Relaxed structures from a DFT study of CoCp2 adsorbed on bare Ti(0001)

They can include metastable forms and reference structures, such as a clean host or a free molecule. Learned potentials proposed many of the starting structures, and made any amorphous part.

A slab (C10CoH10Ti64, net moment 7 μB), relaxed in r2SCAN+rVV10 with the first 32 atoms held:
85
Lattice="11.7103 0 0 -5.8552 10.1414 0 0 0 28" pbc="T T F"
Ti 0 1.69 5
Ti 2.928 1.69 5
Ti 5.855 1.69 5
Ti 8.783 1.69 5
Ti -1.464 4.226 5
Ti 1.464 4.226 5
Ti 4.391 4.226 5
Ti 7.319 4.226 5
Ti -2.928 6.761 5
Ti 0 6.761 5
Ti 2.928 6.761 5
Ti 5.855 6.761 5
Ti -4.391 9.296 5
Ti -1.464 9.296 5
Ti 1.464 9.296 5
Ti 4.391 9.296 5
Ti 1.464 0.845 7.313
Ti 4.391 0.845 7.313
Ti 7.319 0.845 7.313
Ti 10.246 0.845 7.313
Ti 0 3.381 7.313
Ti 2.928 3.381 7.313
Ti 5.855 3.381 7.313
Ti 8.783 3.381 7.313
Ti -1.464 5.916 7.313
Ti 1.464 5.916 7.313
Ti 4.391 5.916 7.313
Ti 7.319 5.916 7.313
Ti -2.928 8.451 7.313
Ti 0 8.451 7.313
Ti 2.928 8.451 7.313
Ti 5.855 8.451 7.313
Ti 5.825 6.553 9.632
Ti -4.226 9.364 9.636
Ti 5.882 1.7 9.717
Ti 1.448 4.229 9.74
Ti 7.351 4.217 9.74
Ti 3.019 6.829 9.744
Ti 4.32 9.409 9.731
Ti -0.063 1.613 9.812
Ti 2.798 1.721 9.786
Ti 8.842 1.727 9.788
Ti 4.272 4.171 9.775
Ti -1.487 4.298 9.757
Ti -3.044 6.837 9.796
Ti 0 6.825 9.773
Ti -1.377 9.211 9.784
Ti 1.49 9.263 9.791
Ti 5.964 8.281 11.586
Ti 4.331 0.863 11.802
Ti -0.049 3.374 11.9
Ti 5.831 3.439 11.873
Ti 1.488 5.938 11.873
Ti 4.388 5.907 11.95
Ti -1.48 6.042 11.943
Ti 1.252 0.664 12.049
Ti 7.324 0.861 11.977
Ti 2.823 3.355 12.011
Ti 8.8 3.4 11.954
Ti 7.317 5.923 11.996
Ti -2.93 8.582 12.022
Ti 3.067 8.418 12.103
Ti 0.172 8.525 12.133
Ti 10.149 0.75 12.233
C 6.336 7.599 13.503
C 4.81 7.748 13.453
C -4.827 9.042 13.546
C 5.725 10.014 13.719
C 4.43 9.163 13.938
Co 2.416 9.816 13.877
H 4.312 6.949 14.035
H 6.104 1.504 14.143
H 6.729 6.937 14.282
H -0.353 9.013 14.319
H -3.998 9.13 14.261
H -0.009 0.601 14.533
C 6.707 0.752 14.653
C 0.569 9.479 14.687
H 4.265 9.139 15.016
C 7.792 1.008 15.539
C 1.49 8.883 15.602
H 8.233 1.971 15.737
H 1.538 7.835 15.855
C 2.306 9.915 16.119
H 3.131 9.772 16.802

A slab (C10CoH10Ti64, net moment 9.3 μB), relaxed in rev-vdW-DF2 with the first 32 atoms held:
85
Lattice="11.6682 0 0 -5.8341 10.1049 0 0 0 27.8992" pbc="T T F"
Ti 0 1.684 4.982
Ti 2.917 1.684 4.982
Ti 5.834 1.684 4.982
Ti 8.751 1.684 4.982
Ti -1.459 4.211 4.982
Ti 1.459 4.211 4.982
Ti 4.375 4.211 4.982
Ti 7.293 4.211 4.982
Ti -2.917 6.737 4.982
Ti 0 6.737 4.982
Ti 2.917 6.737 4.982
Ti 5.834 6.737 4.982
Ti -4.375 9.262 4.982
Ti -1.459 9.262 4.982
Ti 1.459 9.262 4.982
Ti 4.375 9.262 4.982
Ti 1.459 0.842 7.287
Ti 4.375 0.842 7.287
Ti 7.293 0.842 7.287
Ti 10.209 0.842 7.287
Ti 0 3.369 7.287
Ti 2.918 3.369 7.287
Ti 5.834 3.369 7.287
Ti 8.751 3.369 7.287
Ti -1.459 5.895 7.287
Ti 1.459 5.895 7.287
Ti 4.375 5.895 7.287
Ti 7.293 5.895 7.287
Ti -2.917 8.421 7.287
Ti 0 8.421 7.287
Ti 2.918 8.421 7.287
Ti 5.834 8.421 7.287
Ti 5.825 1.717 9.625
Ti 5.796 6.509 9.564
Ti -4.194 9.36 9.557
Ti 4.273 9.397 9.646
Ti -0.061 1.594 9.721
Ti 2.761 1.746 9.698
Ti 8.83 1.765 9.714
Ti 4.233 4.147 9.657
Ti 1.437 4.226 9.658
Ti 7.348 4.177 9.658
Ti -1.497 4.291 9.688
Ti -3.048 6.835 9.729
Ti -0.017 6.832 9.71
Ti 3.012 6.8 9.667
Ti -1.353 9.191 9.686
Ti 1.465 9.204 9.701
Ti 5.96 8.236 11.485
Ti 4.301 0.831 11.695
Ti 7.27 0.846 11.828
Ti -0.049 3.347 11.777
Ti 5.798 3.443 11.756
Ti 1.451 5.935 11.774
Ti -1.464 6.024 11.835
Ti 2.817 3.362 11.902
Ti 8.782 3.404 11.895
Ti 4.359 5.84 11.867
Ti 7.277 5.863 11.893
Ti -2.867 8.572 11.917
Ti 1.235 0.647 11.982
Ti 3.051 8.363 12.011
Ti 10.102 0.748 12.169
Ti 0.18 8.521 12.193
C 6.272 7.53 13.415
C 4.76 7.701 13.361
C -4.834 8.964 13.447
C 5.694 9.956 13.657
Co 2.342 9.77 13.765
H 4.224 6.886 13.91
C 4.386 9.118 13.859
H 6.034 1.555 14.078
H -3.96 9.05 14.122
H 6.676 6.84 14.178
H -0.511 9.044 14.164
H 0 0.571 14.487
C 0.467 9.451 14.524
C 6.617 0.764 14.565
H 4.196 9.092 14.942
C 7.683 0.954 15.492
C 1.339 8.796 15.463
H 8.148 1.903 15.743
H 1.348 7.732 15.685
C 2.168 9.788 16.04
H 2.973 9.597 16.747

A slab (C10CoH10Ti64, net moment 2.4 μB), relaxed in vdW-DF2 with the first 32 atoms held:
85
Lattice="11.8977 0 0 -5.9488 10.3037 0 0 0 28.448" pbc="T T F"
Ti 0 1.717 5.08
Ti 2.975 1.717 5.08
Ti 5.949 1.717 5.08
Ti 8.924 1.717 5.08
Ti -1.487 4.294 5.08
Ti 1.487 4.294 5.08
Ti 4.461 4.294 5.08
Ti 7.436 4.294 5.08
Ti -2.975 6.869 5.08
Ti 0 6.869 5.08
Ti 2.975 6.869 5.08
Ti 5.949 6.869 5.08
Ti -4.461 9.445 5.08
Ti -1.487 9.445 5.08
Ti 1.487 9.445 5.08
Ti 4.461 9.445 5.08
Ti 1.487 0.859 7.43
Ti 4.461 0.859 7.43
Ti 7.436 0.859 7.43
Ti 10.41 0.859 7.43
Ti 0 3.435 7.43
Ti 2.975 3.435 7.43
Ti 5.949 3.435 7.43
Ti 8.924 3.435 7.43
Ti -1.487 6.011 7.43
Ti 1.487 6.011 7.43
Ti 4.461 6.011 7.43
Ti 7.436 6.011 7.43
Ti -2.975 8.586 7.43
Ti 0 8.586 7.43
Ti 2.975 8.586 7.43
Ti 5.949 8.586 7.43
Ti 5.943 1.755 9.82
Ti 4.329 4.232 9.85
Ti 1.465 4.307 9.84
Ti 5.906 6.639 9.766
Ti -4.293 9.54 9.75
Ti -0.056 1.649 9.911
Ti 2.827 1.769 9.884
Ti 9 1.792 9.893
Ti 7.489 4.264 9.853
Ti -1.521 4.37 9.878
Ti 3.059 6.927 9.868
Ti -3.116 6.96 9.929
Ti -0.021 6.968 9.894
Ti -1.383 9.384 9.864
Ti 1.496 9.391 9.888
Ti 4.378 9.572 9.851
Ti 6.089 8.384 11.746
Ti 4.397 0.859 11.928
Ti -0.044 3.432 12.018
Ti 5.912 3.506 12.002
Ti 1.461 6.042 12.002
Ti 7.436 0.861 12.061
Ti 2.871 3.428 12.116
Ti 8.948 3.47 12.117
Ti 4.431 5.95 12.109
Ti 7.403 5.972 12.143
Ti -1.496 6.143 12.06
Ti -2.908 8.753 12.129
Ti 1.259 0.664 12.216
Ti 3.099 8.54 12.247
Ti 10.322 0.797 12.37
Ti 0.16 8.693 12.4
C 6.361 7.743 13.747
C 4.836 7.91 13.697
C -4.967 9.177 13.759
Co 2.338 9.969 13.993
C 5.785 10.185 13.952
C 4.475 9.35 14.151
H 4.318 7.126 14.273
H -4.106 9.279 14.428
H 6.758 7.069 14.511
H -0.465 9.176 14.56
H -0.023 0.597 14.77
H 6.132 1.492 14.75
C 0.475 9.565 14.969
C 6.704 0.675 15.162
H 4.219 9.377 15.208
C 1.335 8.834 15.868
H 1.353 7.762 15.985
C 7.744 0.781 16.121
H 8.192 1.7 16.466
C 2.129 9.771 16.561
H 2.912 9.528 17.264
